Relaxed structures from a DFT study of these cases:
- solid Ga(C9H19N)(C3HF6O)3 (C9H19N has SMILES CC1(C)CCCC(C)(C)N1, C3HF6O has SMILES [O-]C(C(F)(F)F)C(F)(F)F); molecular crystal, 4 formula units per primitive cell, hypothetical packing copied from the In analogue
- gaseous Ga(C9H19N)(C3HF6O)3 (C9H19N has SMILES CC1(C)CCCC(C)(C)N1, C3HF6O has SMILES [O-]C(C(F)(F)F)C(F)(F)F); 4 formula units per primitive cell, hypothetical packing copied from the In analogue

They can include metastable forms, forms that only their symmetry keeps from distorting, and reference structures, such as a clean host or a free molecule. Many lattices were held, and may come from another functional.

The crystal (Ga(C9H19N)(C3HF6O)3), relaxed in rev-vdW-DF2 with the lattice free:
{"group": "P2_1/c", "cell": {"a": 14.321, "b": 11.098, "c": 17.835, "beta": 114.67}, "sites": [["C", "4e", 0.0157, 0.2043, 0.8288], ["C", "4e", 0.0862, 0.5375, 0.9529], ["C", "4e", 0.124, 0.1796, 0.8965], ["C", "4e", 0.1441, 0.0444, 0.9169], ["C", "4e", 0.149, 0.1682, 0.1831], ["C", "4e", 0.1927, 0.5215, 0.1533], ["C", "4e", 0.1993, 0.5551, 0.9706], ["C", "4e", 0.2213, 0.5003, 0.9009], ["C", "4e", 0.2261, 0.1325, 0.1473], ["C", "4e", 0.2283, 0.6894, 0.9789], ["C", "4e", 0.2304, 0.7471, 0.0572], ["C", "4e", 0.2857, 0.5448, 0.134], ["C", "4e", 0.3068, 0.6806, 0.1327], ["C", "4e", 0.3074, 0.0418, 0.2022], ["C", "4e", 0.3817, 0.0151, 0.6991], ["C", "4e", 0.4389, 0.2027, 0.0292], ["C", "4e", 0.4607, 0.1825, 0.9524], ["C", "4e", 0.4655, 0.746, 0.3952], ["F", "4e", 0.0034, 0.6403, 0.7415], ["F", "4e", 0.0064, 0.1768, 0.308], ["F", "4e", 0.0597, 0.6781, 0.6464], ["F", "4e", 0.0724, 0.2363, 0.1266], ["F", "4e", 0.0803, 0.5047, 0.4477], ["F", "4e", 0.1039, 0.0722, 0.2018], ["F", "4e", 0.1382, 0.5233, 0.3517], ["F", "4e", 0.194, 0.2363, 0.2528], ["F", "4e", 0.2425, 0.0317, 0.9773], ["F", "4e", 0.265, 0.563, 0.7131], ["F", "4e", 0.3667, 0.0868, 0.278], ["F", "4e", 0.3712, 0.0127, 0.1653], ["F", "4e", 0.3755, 0.1371, 0.8898], ["F", "4e", 0.3838, 0.6696, 0.3741], ["F", "4e", 0.4337, 0.6427, 0.907], ["F", "4e", 0.461, 0.6029, 0.5339], ["F", "4e", 0.4856, 0.2131, 0.4251], ["F", "4e", 0.4891, 0.7457, 0.8288], ["Ga", "4e", 0.2572, 0.1933, 0.5417], ["H", "4e", 0.0395, 0.5635, 0.8884], ["H", "4e", 0.0618, 0.5937, 0.992], ["H", "4e", 0.069, 0.0573, 0.4597], ["H", "4e", 0.127, 0.5795, 0.1178], ["H", "4e", 0.153, 0.7483, 0.0565], ["H", "4e", 0.1679, 0.0731, 0.6424], ["H", "4e", 0.1731, 0.7354, 0.9231], ["H", "4e", 0.1789, 0.2063, 0.8704], ["H", "4e", 0.1802, 0.0855, 0.0886], ["H", "4e", 0.1816, 0.5538, 0.8446], ["H", "4e", 0.1924, 0.0925, 0.3865], ["H", "4e", 0.2149, 0.5405, 0.2191], ["H", "4e", 0.2543, 0.6582, 0.5601], ["H", "4e", 0.304, 0.5002, 0.9155], ["H", "4e", 0.3047, 0.6988, 0.9782], ["H", "4e", 0.308, 0.7193, 0.1899], ["H", "4e", 0.342, 0.0042, 0.5497], ["H", "4e", 0.3695, 0.1108, 0.7082], ["H", "4e", 0.3851, 0.6926, 0.1359], ["H", "4e", 0.402, 0.5313, 0.2583], ["H", "4e", 0.4186, 0.1136, 0.0462], ["H", "4e", 0.4477, 0.0059, 0.6829], ["N", "4e", 0.2702, 0.0107, 0.5503], ["O", "4e", 0.134, 0.2434, 0.9667], ["O", "4e", 0.2772, 0.2352, 0.1402], ["O", "4e", 0.3625, 0.2105, 0.5082]]}

A free molecule (18 C, 18 F, 1 Ga, 22 H, 1 N and 3 O atoms), relaxed in rev-vdW-DF2:
63
pbc="F F F"
H 2.532 0.79 -0.675
H 3.904 1.038 0.415
H 2.821 2.393 0.053
H 1.709 -0.933 2.631
H 3.396 -0.618 2.171
H 2.266 -1.247 0.955
H -1.908 1.375 2.136
H -2.075 1.477 0.361
H -2.236 2.939 1.343
H 1.116 3.456 -0.202
H -0.6 3.899 -0.228
H -0.069 2.422 -1.05
H 2.22 3.73 1.721
H 1.983 3.755 3.467
H 1.898 1.288 3.571
H 3.414 1.794 2.81
H -0.209 4.101 2.283
H -0.203 2.631 3.269
H 0.337 -1.479 -2.912
H -3.045 0.005 -1.097
H -1.458 -3.116 -0.007
H 0.092 0.429 1.949
F 0.365 -3.812 -1.658
F 2.549 -3.704 -1.836
F 1.299 -3.758 -3.644
F 2.496 -1.41 -4.4
F 3.611 -1.188 -2.519
F 2.146 0.334 -3.11
F -2.008 -2.169 -2.194
F -1.959 -1.013 -4.056
F -3.879 -1.418 -3.066
F -2.206 1.763 -3.782
F -4.232 1.285 -3.077
F -2.882 2.482 -1.825
F -3.399 -2.117 2.489
F -3.583 -3.917 1.24
F -3.784 -1.926 0.338
F 0.57 -3.352 1.561
F -1.108 -4.66 2.109
F -0.755 -2.792 3.216
O 1.261 -1.302 -1.024
O -1.056 0.366 -1.699
O -1.201 -1.254 0.95
C 2.854 1.312 0.234
C 2.356 -0.569 1.815
C -1.687 1.99 1.249
C 0.098 3.051 -0.164
C 1.388 -3.262 -2.38
C 2.399 -1.011 -3.104
C -2.58 -1.104 -2.852
C -2.934 1.426 -2.692
C -3.097 -2.649 1.276
C -0.73 -3.361 1.98
C 1.751 3.183 2.556
C 2.321 1.773 2.67
C 0.241 3.098 2.37
C 1.259 -1.726 -2.353
C -2.401 0.161 -1.987
C -1.59 -2.59 0.958
C 2.029 0.883 1.449
C -0.188 2.289 1.133
N 0.52 0.925 1.148
Ga -0.14 -0.383 -0.282

A free molecule (18 C, 18 F, 1 Ga, 22 H, 1 N and 3 O atoms), relaxed in rev-vdW-DF2:
63
pbc="F F F"
H -2.396 1.336 0.038
H -3.419 1.734 -1.351
H -2.169 2.878 -0.832
H -1.283 -0.862 -2.875
H -2.922 -0.178 -2.831
H -2.23 -0.876 -1.352
H 2.373 0.993 0.02
H 3.042 2.285 -0.986
H 2.556 0.743 -1.739
H -0.367 3.607 -0.26
H 1.361 3.71 0.118
H 0.372 2.459 0.891
H -0.971 3.883 -2.402
H -0.376 3.675 -4.048
H -0.791 1.24 -3.974
H -2.292 2.107 -3.613
H 1.544 3.717 -2.423
H 1.433 2.18 -3.294
H -1.232 -1.069 2.863
H 2.699 -0.483 1.714
H 0.709 -3.326 0.532
H 0.407 0.226 -1.936
F -1.557 -3.454 1.803
F -3.632 -2.85 1.423
F -2.884 -2.977 3.486
F -3.542 -0.347 3.855
F -4.208 -0.112 1.774
F -2.563 1.117 2.544
F 1.031 -2.29 2.693
F 0.877 -0.974 4.438
F 2.82 -1.841 3.887
F 2.918 2.043 2.25
F 1.762 1.654 4.071
F 3.738 0.729 3.807
F 3.253 -3.02 -1.57
F 2.817 -4.655 -0.168
F 3.259 -2.644 0.591
F 0.47 -5.006 -1.498
F 0.713 -3.237 -2.781
F -0.985 -3.364 -1.4
O -1.699 -0.891 0.814
O 0.754 0.32 1.868
O 1.039 -1.571 -0.591
C -2.397 1.812 -0.951
C -1.993 -0.293 -2.252
C 2.295 1.478 -0.961
C 0.528 3.01 -0.047
C -2.557 -2.616 2.216
C -3.117 -0.133 2.583
C 1.681 -1.301 3.393
C 2.591 1.082 3.166
C 2.625 -3.332 -0.408
C 0.341 -3.654 -1.54
C -0.465 3.169 -3.073
C -1.282 1.892 -3.226
C 0.921 2.816 -2.547
C -2.059 -1.16 2.135
C 1.944 -0.116 2.44
C 1.131 -2.949 -0.419
C -1.448 1.1 -1.917
C 0.904 2.074 -1.199
N -0.061 0.882 -1.286
Ga -0.01 -0.369 0.335
